Relaxed point defects in TiGaF7 (P3121)

Each is one defect in a periodic cell, named by the atoms that it adds and removes. Nearby atoms may have rearranged, and its site needn't be the most stable one. Unless it was free, the lattice is the bulk crystal's, which may come from another functional.

One interstitial Ag atom (AgF42Ga6Ti6, net moment 1 μB), relaxed in r2SCAN with the lattice free:
55
Lattice="-3.5995 -6.247 0.0501 -7.2098 0.0061 0.0501 -10.6897 -6.1718 -17.0687" pbc="T T T"
F -18.682 -10.198 -16.653
F -17.246 -7.739 -16.714
F -14.894 -6.638 -16.535
F -16.766 -11.269 -15.255
F -14.114 -11.232 -15.263
F -12.058 -8.014 -15.299
F -15.454 -8.916 -15.236
Ti -15.348 -10.602 -14.154
Ag -17.265 -7.281 -14.154
F -16.754 -9.667 -13.071
F -14.061 -9.707 -13.052
F -15.633 -5.91 -13.058
F -11.819 -5.738 -13.095
F -11.798 -9.019 -11.823
F -14.03 -7.512 -11.654
F -9.668 -7.533 -11.643
Ga -17.208 -9.326 -11.232
Ga -13.595 -9.282 -11.237
Ti -15.421 -6.188 -11.236
F -14.006 -4.878 -11.012
F -9.577 -4.828 -10.956
F -15.409 -9.615 -10.754
F -8.265 -6.746 -9.597
F -10.467 -8.921 -9.491
F -13.128 -8.832 -9.49
F -11.744 -6.582 -9.543
Ti -11.71 -7.912 -8.414
F -8.265 -3.37 -7.415
F -13.181 -7.279 -7.35
F -10.519 -7.342 -7.274
F -12.501 -4.286 -7.319
F -7.79 -5.728 -6.164
F -7.947 -8.427 -6.035
F -10.212 -4.53 -6.028
Ga -8.424 -4.003 -5.671
Ti -4.821 -4.01 -5.669
Ga -6.625 -7.133 -5.618
F -6.642 -3.504 -5.254
F -12.484 -5.842 -5.211
F -9.058 -2.292 -5.125
F -9.895 -6.982 -3.965
F -4.341 -3.744 -3.97
F -7.252 -6.954 -3.874
F -8.618 -4.645 -3.889
Ti -8.805 -6.235 -2.825
F -4.954 -1.569 -1.798
F -9.941 -5.541 -1.696
F -7.3 -5.467 -1.749
F -7.939 -2.389 -1.691
F -5.481 -3.884 -0.485
F -1.734 -0.3 -0.382
F -3.076 -2.736 -0.277
Ga -6.677 -5.287 -0.002
Ti -8.443 -2.16 -0.003
Ga -4.832 -2.18 -0.007
